Relaxed crystal structures

Fe7Al3 (R-3m), relaxed in r2SCAN:
{"group": "R-3m", "cell": {"a": 4.102, "c": 25.178}, "sites": [["Al", "3a", 0, 0, 0], ["Al", "6c", 0, 0, 0.2024], ["Fe", "6c", 0, 0, 0.4001], ["Fe", "6c", 0, 0, 0.301], ["Fe", "6c", 0, 0, 0.1006], ["Fe", "3b", 0, 0, 0.5]]}

FeCo5Ga2 (I4/mmm), relaxed in r2SCAN:
{"group": "I4/mmm", "cell": {"a": 4.046, "c": 11.315}, "sites": [["Fe", "2a", 0, 0, 0], ["Co", "2b", 0, 0, 0.5], ["Co", "8g", 0, 0.5, 0.119], ["Ga", "4e", 0, 0, 0.2499]]}

Fe2Co2Al7 (C2/m), relaxed in r2SCAN:
{"group": "C2/m", "cell": {"a": 6.109, "b": 7.569, "c": 6.447, "beta": 102.41}, "sites": [["Fe", "4i", 0.3866, 0, 0.6331], ["Co", "4g", 0, 0.2928, 0], ["Al", "2c", 0, 0, 0.5], ["Al", "4i", 0.1827, 0, 0.9303], ["Al", "8j", 0.2109, 0.2996, 0.6966]]}

FeNi3Al2 (P-3m1), relaxed in r2SCAN:
{"group": "P-3m1", "cell": {"a": 4.035, "c": 4.95}, "sites": [["Fe", "1a", 0, 0, 0], ["Ni", "1b", 0, 0, 0.5], ["Ni", "2d", "1/3", "2/3", 0.1643], ["Al", "2d", "1/3", "2/3", 0.6695]]}

Fe2Co2Al7 (R-3m), relaxed in r2SCAN:
{"group": "R-3m", "cell": {"a": 4.031, "c": 34.946}, "sites": [["Co", "6c", 0, 0, 0.1457], ["Fe", "6c", 0, 0, 0.2854], ["Al", "6c", 0, 0, 0.0756], ["Al", "6c", 0, 0, 0.2141], ["Al", "6c", 0, 0, 0.3573], ["Al", "3b", 0, 0, 0.5]]}
